Relaxed structures from a DFT study of an O vacancy near the interface of SiO2 on the polar faces of GaN

They can include metastable forms and reference structures, such as a clean host or a free molecule. Learned potentials proposed many of the starting structures, and made any amorphous part.

A periodic cell (Ga158H12N150O145Si66), relaxed in HSE06:
531
Lattice="11.0371 11.4701 0 -11.9201 11.4701 0 0.483 -0.349 25.1699" pbc="T T T"
N -9.174 8.862 0.447
N 2.31 8.863 0.443
N -3.018 7.22 0.514
N -3.459 18.689 0.519
N -6.884 11.129 0.618
N 4.596 11.129 0.621
N -2.095 4.199 0.707
N 3.226 5.747 0.727
N 0.122 6.497 0.727
N -6.066 8.025 0.699
N 5.414 8.024 0.704
N -2.539 15.669 0.712
N 5.807 16.364 0.748
N 2.782 17.216 0.725
N -0.322 17.964 0.731
N -0.764 9.581 0.831
N 1.455 11.948 0.846
N -5.671 16.364 0.755
N -1.208 21.049 0.836
N -1.165 1.203 0.916
N 1.012 3.483 0.859
N -3.758 10.366 0.857
N 7.722 10.365 0.859
N -10.028 11.944 0.857
N -1.607 12.674 0.915
N -4.723 13.41 0.911
N 6.756 13.409 0.907
N 0.568 14.953 0.858
N -7.808 14.205 0.975
N 3.67 14.203 0.968
Ga -7.405 9.362 1.226
Ga 4.075 9.362 1.23
Ga -3.465 5.448 1.266
Ga 1.884 7.079 1.272
Ga -1.221 7.753 1.259
Ga -4.279 8.56 1.332
Ga 7.201 8.56 1.337
Ga -10.448 10.102 1.325
Ga 1.035 10.104 1.316
Ga -3.907 16.918 1.275
Ga 1.44 18.546 1.274
Ga -1.664 19.221 1.266
Ga -2.501 2.448 1.443
Ga 2.765 4.009 1.444
Ga -0.354 4.755 1.368
Ga 4.999 6.215 1.383
Ga -5.161 11.598 1.397
Ga 6.319 11.598 1.399
Ga -8.2 12.368 1.364
Ga 3.279 12.367 1.365
Ga -2.943 13.917 1.447
Ga 2.322 15.478 1.44
Ga -0.798 16.224 1.375
Ga 4.557 17.685 1.375
Ga 0.564 1.717 1.504
Ga -2.022 10.903 1.499
Ga 9.457 10.903 1.503
Ga 0.124 13.186 1.501
Ga -6.04 14.671 1.537
Ga 5.437 14.67 1.528
N -1.228 7.79 3.247
N -7.389 9.332 3.225
N 4.092 9.331 3.228
N -0.332 4.739 3.324
N -3.421 5.511 3.256
N -6.495 6.27 3.315
N 4.987 6.27 3.322
N 1.899 7.061 3.254
N -4.29 8.55 3.283
N 7.189 8.549 3.288
N -10.458 10.083 3.286
N 1.022 10.084 3.279
N -8.242 12.375 3.34
N 3.236 12.374 3.339
N -0.777 16.209 3.33
N -3.863 16.982 3.264
N 1.454 18.531 3.256
N -1.671 19.26 3.253
N 0.583 1.692 3.424
N -2.528 2.453 3.393
N 2.767 3.993 3.376
N -2.061 10.86 3.421
N 9.417 10.859 3.424
N -5.169 11.605 3.354
N 6.31 11.604 3.354
N 0.14 13.162 3.421
N -2.969 13.924 3.398
N -6.052 14.678 3.448
N 5.424 14.676 3.44
N 2.323 15.462 3.372
Ga 0.12 6.538 3.905
Ga -2.973 7.275 3.937
Ga -6.066 8.063 3.924
Ga 5.414 8.063 3.931
Ga -9.131 8.829 3.934
Ga 2.348 8.83 3.934
Ga -0.736 9.555 3.947
Ga 2.772 17.255 3.95
Ga -0.324 18.008 3.912
Ga -3.415 18.745 3.946
Ga -1.191 1.184 4.026
Ga 0.999 3.489 3.999
Ga -2.105 4.256 3.962
Ga -5.164 5.012 3.978
Ga 3.217 5.786 3.955
Ga -3.843 10.328 3.974
Ga 7.635 10.327 3.977
Ga -6.936 11.093 3.964
Ga 4.543 11.092 3.966
Ga -10.009 11.861 3.968
Ga 1.467 11.86 3.966
Ga -1.633 12.655 4.027
Ga -4.73 13.386 4.016
Ga 6.748 13.385 4.011
Ga -7.837 14.165 4.008
Ga 3.64 14.164 4.003
Ga 0.555 14.958 4
Ga -2.549 15.727 3.973
Ga -5.604 16.484 3.992
Ga -1.179 21.023 3.954
N 0.998 3.475 5.929
N -2.108 4.258 5.912
N -5.175 5.015 5.924
N 3.231 5.777 5.9
N 0.127 6.534 5.877
N -2.974 7.287 5.899
N -6.054 8.061 5.895
N 5.426 8.062 5.901
N -9.129 8.838 5.895
N 2.351 8.839 5.895
N -0.732 9.568 5.899
N -3.844 10.333 5.927
N 7.635 10.332 5.93
N -6.933 11.1 5.927
N 4.544 11.099 5.928
N -10.024 11.862 5.919
N 1.45 11.862 5.918
N 6.731 13.397 5.945
N 0.552 14.944 5.93
N -2.554 15.731 5.924
N -5.614 16.488 5.939
N 2.784 17.246 5.895
N -0.319 18.006 5.885
N -3.417 18.76 5.908
N -1.174 21.036 5.906
N -1.192 1.174 5.971
N -1.636 12.646 5.973
N -4.747 13.398 5.95
N -7.842 14.176 5.957
N 3.633 14.175 5.95
Ga -0.331 4.744 6.528
Ga 1.906 7.049 6.505
Ga -1.209 7.801 6.534
Ga -2.064 10.83 6.544
Ga 9.413 10.829 6.546
Ga -2.982 13.936 6.541
Ga 8.498 13.935 6.53
Ga 5.414 14.699 6.548
Ga -0.775 16.214 6.535
Ga 1.461 18.519 6.506
Ga -1.656 19.272 6.549
Ga 0.597 1.684 6.562
Ga 2.751 4.008 6.557
Ga -3.426 5.52 6.588
Ga -6.497 6.282 6.568
Ga 4.985 6.287 6.584
Ga -4.291 8.557 6.567
Ga 7.187 8.557 6.58
Ga -7.367 9.321 6.571
Ga 4.113 9.318 6.578
Ga 1.015 10.091 6.572
Ga -5.164 11.61 6.567
Ga 6.314 11.608 6.567
Ga -8.268 12.375 6.554
Ga 3.207 12.374 6.55
Ga 0.151 13.153 6.566
Ga -6.061 14.701 6.56
Ga 2.306 15.477 6.553
Ga -3.867 16.998 6.609
Ga 0.574 21.562 6.573
N 1.926 7.053 8.433
N 1.48 18.524 8.434
N 0.611 1.677 8.517
N 2.72 4.022 8.496
N -0.338 4.724 8.471
N 4.992 6.29 8.548
N -1.218 7.805 8.488
N -4.282 8.563 8.531
N 7.194 8.569 8.542
N -7.352 9.322 8.546
N 1.014 10.099 8.547
N -2.045 10.82 8.493
N 9.434 10.819 8.495
N -5.155 11.617 8.522
N 6.322 11.617 8.521
N -8.275 12.381 8.504
N 3.195 12.381 8.499
N 0.163 13.147 8.522
N -3 13.938 8.468
N 8.48 13.935 8.455
N -6.073 14.712 8.506
N 5.398 14.711 8.492
N 2.272 15.49 8.492
N -0.783 16.196 8.478
N 4.544 17.751 8.53
N -1.669 19.278 8.506
N 0.576 21.571 8.547
N -3.448 5.516 8.551
N 4.129 9.319 8.553
N -3.888 17.004 8.577
Ga 0.157 6.528 8.997
Ga -1.655 12.653 9.011
Ga 9.829 12.654 9
Ga -0.29 18.001 9.005
Ga -2.107 4.228 9.122
Ga 2.333 8.803 9.139
Ga -6.932 11.141 9.117
Ga 4.541 11.141 9.109
Ga -4.756 13.427 9.13
Ga 6.721 13.431 9.11
Ga -7.869 14.209 9.057
Ga 3.605 14.208 9.05
Ga -2.552 15.706 9.136
Ga 1.891 20.273 9.137
Ga 0.978 3.469 9.18
Ga 3.216 5.784 9.178
Ga -2.968 7.289 9.192
Ga -6.018 8.032 9.198
Ga 5.472 8.041 9.239
Ga -0.732 9.551 9.201
Ga -3.806 10.348 9.161
Ga 7.673 10.345 9.175
Ga -10.01 11.874 9.221
Ga 1.463 11.872 9.221
Ga 0.531 14.94 9.181
Ga -5.656 16.468 9.25
Ga 5.82 16.464 9.232
Ga 2.769 17.25 9.172
Ga -3.424 18.783 9.245
Ga -1.17 21.025 9.2
N 0.218 6.527 10.864
N -1.69 12.665 10.888
N 9.801 12.675 10.874
N -7.93 14.239 10.94
N 3.54 14.239 10.933
N -0.229 18.003 10.872
N -2.123 4.211 11.06
N 3.227 5.777 11.101
N 2.368 8.811 11.085
N -3.739 10.374 11.107
N 7.745 10.393 11.115
N -6.944 11.157 11.096
N 4.525 11.163 11.083
N -4.797 13.434 11.078
N 6.679 13.452 11.055
N -2.572 15.693 11.073
N 2.78 17.243 11.095
N 1.933 20.278 11.085
N 0.901 3.439 11.2
N -2.971 7.273 11.171
N -5.996 8.058 11.217
N -0.692 9.492 11.238
N 0.451 14.909 11.202
N 5.771 16.436 11.245
N -3.435 18.792 11.242
N -1.124 20.972 11.239
N 5.494 8.078 11.266
N -9.984 11.884 11.276
N 1.484 11.882 11.282
N -5.706 16.439 11.263
Ga -7.35 9.349 11.457
Ga 4.124 9.354 11.461
Ga -0.375 4.847 11.595
Ga 9.544 10.927 11.639
Ga 6.352 11.655 11.642
Ga 8.478 13.889 11.643
Ga -0.821 16.322 11.606
Ga 0.443 1.584 11.69
Ga -1.134 7.602 11.657
Ga -1.943 10.915 11.666
Ga -5.123 11.636 11.692
Ga -8.17 12.526 11.722
Ga 3.302 12.527 11.718
Ga -0.008 13.053 11.684
Ga -3.002 13.898 11.661
Ga -6.201 14.6 11.717
Ga 5.27 14.601 11.704
Ga -1.58 19.086 11.66
Ga 2.719 4.008 11.78
Ga -3.461 5.452 11.762
Ga 1.891 7.009 11.774
Ga 2.271 15.475 11.779
Ga -3.905 16.949 11.78
Ga 1.449 18.479 11.777
Ga -4.21 8.625 11.873
Ga -10.38 10.044 11.915
Ga 1.088 10.037 11.916
Ga 4.911 6.289 11.962
Ga 4.467 17.746 11.95
Ga 7.256 8.713 12.121
O -0.853 6.025 13.054
O 10.56 11.826 13.148
O -1.28 17.494 13.071
O -0.972 11.79 13.171
O -7.049 13.51 13.195
O 4.425 13.515 13.184
H 2.731 3.926 13.308
H 1.664 6.935 13.286
H 2.288 15.389 13.308
H 1.235 18.404 13.29
O -5.288 11.296 13.428
O 6.172 11.339 13.387
O 8.479 13.409 13.395
O -2.977 13.46 13.42
O -3.294 5.282 13.55
O -3.73 16.765 13.568
O -4.075 8.941 13.664
O -10.008 9.741 13.658
O 1.455 9.735 13.66
O 4.775 6.382 13.794
O 4.344 17.857 13.776
Si -1.873 5.541 14.235
Si 7.052 10.287 14.215
Si 9.379 12.35 14.194
Si -2.103 12.389 14.238
Si -2.306 17.023 14.247
Si -4.413 10.353 14.386
O 8.521 10.988 14.554
O -2.994 11.12 14.731
Si 4.516 13.843 14.796
Si -6.978 13.861 14.802
O -1.339 4.197 14.934
Si 2.359 9.451 14.945
O 3.553 10.563 14.937
O -5.876 15.068 14.886
O 5.609 15.057 14.885
O 2.677 19.497 14.948
O 3.097 8.015 14.957
Si -9.114 9.455 14.951
O -7.94 10.585 14.974
O -1.775 15.702 14.981
Si 3.895 6.623 15.127
Si 3.479 18.106 15.117
O 2.792 5.423 15.301
O -1.857 6.769 15.29
O -8.428 14.337 15.328
O 3.071 14.318 15.342
O 2.391 16.894 15.292
O -2.314 18.269 15.286
O -0.965 1.615 15.456
O -1.342 13.126 15.457
O 6.119 10.127 15.556
O 0.96 3.411 15.662
O -5.378 10.221 15.695
O -6.513 12.63 15.725
O 5.005 12.589 15.682
O 0.541 14.927 15.675
Si -0.613 3.139 15.911
Si 2.46 3.965 15.916
Si 4.777 10.996 15.91
Si -1.026 14.643 15.936
Si 2.054 15.443 15.916
O -4.115 5.79 16.036
Si -6.748 11.042 15.974
O -4.56 17.261 16.045
Si -5.153 15.733 16.176
Si 6.324 15.737 16.172
O 1.512 9.573 16.301
O 1.05 21.015 16.294
Si -2.966 6.889 16.445
O -6.7 6.733 16.531
O 4.761 6.715 16.537
Si -3.411 18.355 16.456
O -3.3 8.464 16.667
O 8.162 8.462 16.653
O -4.02 14.722 16.708
O 7.449 14.72 16.711
O -1.003 9.828 16.847
O -1.458 21.295 16.852
O -6.302 15.855 17.314
O 5.172 15.866 17.307
O 4.333 10.729 17.443
O -1.14 3.299 17.451
O 2.578 4.078 17.5
Si -2.475 9.603 17.49
Si 0.468 9.563 17.502
Si 8.985 9.601 17.483
O -7.235 10.771 17.49
O -1.573 14.777 17.473
O 2.172 15.561 17.498
Si 0.018 21.027 17.504
O -3.396 10.918 17.684
O 8.06 10.918 17.663
Si 5.253 5.875 17.857
O -2.372 6.415 17.871
Si 4.821 17.359 17.852
O -2.818 17.89 17.881
Si -2.663 3.156 18.043
Si -3.102 14.626 18.048
O 0.518 8.136 18.289
O 0.067 19.606 18.303
O -10.61 10.765 18.52
O 0.872 10.765 18.525
O -4.883 6.374 18.689
O 6.585 6.371 18.692
O -3.35 13.24 18.817
O 8.138 13.237 18.811
Si 2.717 4.819 18.907
O 4.042 5.758 18.912
Si 2.295 16.299 18.908
O 3.611 17.25 18.911
O -2.103 9.168 19.01
O 9.344 9.159 19.002
Si 4.439 11.244 18.977
Si -7.05 11.255 19.023
Si -3.923 11.743 18.991
Si 7.551 11.746 18.981
O -3.12 4.31 19.095
Si -3.35 5.918 19.065
O -3.569 15.78 19.096
Si -3.801 17.386 19.072
O 1.437 5.765 19.195
O -5.51 11.709 19.16
O 5.965 11.73 19.157
O 3.523 12.567 19.207
O 1.006 17.233 19.198
O -7.942 12.586 19.277
Si 0.98 7.267 19.581
Si 0.537 18.731 19.588
O 2.869 3.605 19.939
O 2.455 15.074 19.927
O -7.469 10.012 20.004
O 4.013 10.011 19.968
Si -10.748 11.287 20.053
Si 0.741 11.293 20.056
O 2.265 8.003 20.221
Si 2.693 13.516 20.242
O 1.819 19.468 20.234
O 1.637 1.348 20.288
Si 9.412 10.066 20.349
O -3.336 11.046 20.335
O 8.132 11.04 20.323
O 1.212 12.824 20.277
Si -8.808 13.526 20.282
Si -2.053 10.075 20.357
O -2.881 6.577 20.453
O -0.792 11.071 20.493
O 10.673 11.062 20.475
O -3.332 18.043 20.46
O -0.256 7.115 20.64
O -0.703 18.57 20.642
Si -8.624 9.332 20.931
Si 2.867 9.335 20.915
O -9.827 10.404 21.033
O 1.671 10.413 21.031
Si -1.719 7.336 21.289
Si -2.164 18.799 21.292
O -2.015 8.919 21.468
O -2.46 20.383 21.462
O 3.559 13.614 21.599
O -7.967 13.641 21.654
O 3.248 8.898 22.439
O -6.571 11.511 22.354
O 4.907 11.492 22.36
O -8.245 8.902 22.456
O -1.832 6.75 22.819
Si 4.398 12.944 22.787
Si -7.092 12.951 22.805
O -2.274 18.216 22.823
O -5.756 8.966 23.426
O 5.73 8.964 23.432
O 4.934 4.5 23.506
O 1.137 7.655 23.527
O 5.605 13.721 23.546
O 4.486 15.958 23.51
O 0.683 19.123 23.534
O -1.68 2.243 23.623
O -3.11 4.418 23.646
O -0.415 4.61 23.554
O 2.34 5.051 23.573
O -5.886 13.725 23.566
O -2.128 13.712 23.629
O -3.553 15.888 23.65
O -0.858 16.075 23.557
O 1.895 16.522 23.571
O 1.124 1.182 23.748
O -4.504 6.573 23.664
O 6.976 6.572 23.67
O 0.678 12.647 23.741
O 4.277 6.925 23.824
O -3.161 8.643 23.839
O 8.326 8.642 23.841
Si 2.316 8.699 23.773
Ga -5.873 10.707 23.795
O -1.569 10.655 23.843
Ga 5.61 10.704 23.804
O 9.913 10.656 23.844
O -4.13 11.228 23.826
O 7.353 11.227 23.827
O 3.838 18.39 23.819
Si 1.859 20.169 23.786
Ga 0.777 5.906 23.937
Si -2.95 7.058 23.945
O -9.801 10.206 23.876
O 1.701 10.21 23.865
O 3.25 12.548 23.931
Ga 0.331 17.372 23.941
O -8.222 12.522 23.956
Ga -5.313 15.481 23.972
Ga 6.165 15.477 23.962
Si -3.391 18.527 23.95
Ga -0.62 0.898 24.111
Si -1.679 3.78 24.054
Si 3.786 5.394 24.102
Si -5.739 7.566 24.1
Si 5.74 7.565 24.107
Ga -1.065 12.367 24.11
Si -2.124 15.248 24.059
Si 3.342 16.862 24.1
Si -3.033 10.173 24.26
Si 8.45 10.172 24.262
Si -9.598 11.754 24.269
Si 1.887 11.76 24.256
H 1.506 3.079 25.007
H -0.341 9.353 24.986
H 1.059 14.553 25.007
H -0.782 20.819 24.992
H -4.268 13.026 25.057
H 7.212 13.021 25.053
H -7.245 13.871 25.131
H 4.223 13.866 25.123
